Relaxed crystal structures

Cr(NH3)2F3 (C2/m), relaxed in r2SCAN+rVV10:
{"group": "C2/m", "cell": {"a": 9.843, "b": 3.885, "c": 6.823, "beta": 131.98}, "sites": [["Cr", "2a", 0, 0, 0], ["N", "4i", 0.2815, 0, 0.286], ["H", "4i", 0.3316, 0, 0.4734], ["H", "8j", 0.1617, 0.2915, 0.7277], ["F", "2b", 0, 0.5, 0], ["F", "4i", 0.0149, 0, 0.7387]]}

Cr(NH2)3 (P63/m), relaxed in r2SCAN+rVV10:
{"group": "P6_3/m", "cell": {"a": 6.077, "c": 5.384}, "sites": [["Cr", "2b", 0, 0, 0], ["N", "6h", 0.2774, 0.0507, 0.25], ["H", "6h", 0.4333, 0.2269, 0.25], ["H", "6h", 0.3391, 0.9232, 0.25]]}

CrH(NH2)2 (Cmcm), relaxed in r2SCAN+rVV10:
{"group": "Cmcm", "cell": {"a": 6.781, "b": 8.563, "c": 5.078}, "sites": [["Cr", "4a", 0, 0, 0], ["H", "4c", 0, 0.1442, 0.25], ["N", "8g", 0.1947, 0.8957, 0.25], ["H", "8g", 0.3357, 0.9353, 0.25], ["H", "8g", 0.2045, 0.7773, 0.25]]}

Cr(NH2)2 (C2/c), relaxed in r2SCAN+rVV10:
{"group": "C2/c", "cell": {"a": 11.528, "b": 3.524, "c": 5.851, "beta": 102.76}, "sites": [["Cr", "4a", 0, 0, 0], ["N", "8f", 0.1205, 0.8457, 0.3021], ["H", "8f", 0.204, 0.9567, 0.3418], ["H", "8f", 0.1327, 0.5588, 0.3121]]}

CrH(NH2)2 (C2/c), relaxed in r2SCAN+rVV10:
{"group": "C2/c", "cell": {"a": 10.476, "b": 4.83, "c": 5.069, "beta": 94.08}, "sites": [["Cr", "4a", 0, 0, 0], ["H", "4e", 0, 0.2549, 0.25], ["N", "8f", 0.1237, 0.8055, 0.2681], ["H", "8f", 0.2183, 0.8518, 0.2843], ["H", "8f", 0.1148, 0.5957, 0.269]]}

CrH(NH2)2 (C2/c), relaxed in r2SCAN:
{"group": "C2/c", "cell": {"a": 10.901, "b": 4.902, "c": 5.095, "beta": 95.13}, "sites": [["Cr", "4a", 0, 0, 0], ["H", "4e", 0, 0.2509, 0.25], ["N", "8f", 0.1196, 0.8104, 0.2728], ["H", "8f", 0.2101, 0.8611, 0.2915], ["H", "8f", 0.1134, 0.6036, 0.2729]]}

Cr2H3(NH2)3 (R3m), relaxed in r2SCAN+rVV10:
{"group": "R3m", "cell": {"a": 9.408, "c": 5.061}, "sites": [["Cr", "3a", 0, 0, 0.268], ["Cr", "3a", 0, 0, 0.7497], ["N", "9b", 0.0949, 0.9051, 0.008], ["H", "9b", 0.9213, 0.0787, 0.5097], ["H", "18c", 0.2185, 0.9538, 0.0129]]}

Cr2H3(NH2)3 (Cmm2), relaxed in r2SCAN+rVV10:
{"group": "Cmm2", "cell": {"a": 10.141, "b": 5.047, "c": 5.017}, "sites": [["Cr", "4e", 0, 0.2517, 0], ["H", "2a", 0, 0, 0.2602], ["N", "4d", 0.1334, 0, 0.8482], ["H", "4d", 0.2254, 0, 0.9285], ["H", "4d", 0.141, 0, 0.646], ["N", "2b", 0, 0.5, 0.6929], ["H", "4d", 0.5799, 0, 0.571], ["H", "4d", 0.609, 0, 0.1375]]}

Cr2H(NH2)5 (Pm), relaxed in r2SCAN+rVV10:
{"group": "Pm", "cell": {"a": 5.877, "b": 5.253, "c": 5.952, "beta": 120.2}, "sites": [["Cr", "2c", 0, 0.2555, 0], ["N", "1a", 0.2768, 0, 0.0446], ["N", "1a", 0.9424, 0, 0.23], ["N", "1a", 0.7517, 0, 0.7204], ["H", "1a", 0.4374, 0, 0.2253], ["H", "1a", 0.7583, 0, 0.2037], ["H", "1a", 0.7682, 0, 0.5589], ["H", "1a", 0.3389, 0, 0.9135], ["H", "1a", 0.0697, 0, 0.4247], ["H", "1a", 0.5565, 0, 0.6594], ["H", "1b", 0.7649, 0.5, 0.964], ["N", "1b", 0.0604, 0.5, 0.7694], ["N", "1b", 0.2518, 0.5, 0.2802], ["H", "1b", 0.2481, 0.5, 0.8028], ["H", "1b", 0.2613, 0.5, 0.455], ["H", "1b", 0.9362, 0.5, 0.574], ["H", "1b", 0.4406, 0.5, 0.3175]]}

Cr2H(NH2)5 (P1), relaxed in r2SCAN:
{"group": "P1", "cell": {"a": 5.285, "b": 5.829, "c": 5.997, "alpha": 63.43, "beta": 83.08, "gamma": 72.14}, "sites": [["Cr", "1a", 0, 0, 0], ["Cr", "1a", 0.4937, 0.9968, 0.9972], ["N", "1a", 0.262, 0.0596, 0.7151], ["N", "1a", 0.3197, 0.6971, 0.1988], ["N", "1a", 0.6701, 0.3018, 0.8039], ["N", "1a", 0.7242, 0.9465, 0.2801], ["N", "1a", 0.8374, 0.7739, 0.9177], ["H", "1a", 0.177, 0.1862, 0.0676], ["H", "1a", 0.2135, 0.2433, 0.5686], ["H", "1a", 0.3107, 0.9256, 0.6415], ["H", "1a", 0.3156, 0.6333, 0.3862], ["H", "1a", 0.3661, 0.5331, 0.1652], ["H", "1a", 0.6132, 0.4658, 0.8381], ["H", "1a", 0.6609, 0.0822, 0.3515], ["H", "1a", 0.6746, 0.3684, 0.616], ["H", "1a", 0.7636, 0.7632, 0.4275], ["H", "1a", 0.8648, 0.8021, 0.738], ["H", "1a", 0.9032, 0.5735, 0.0248]]}
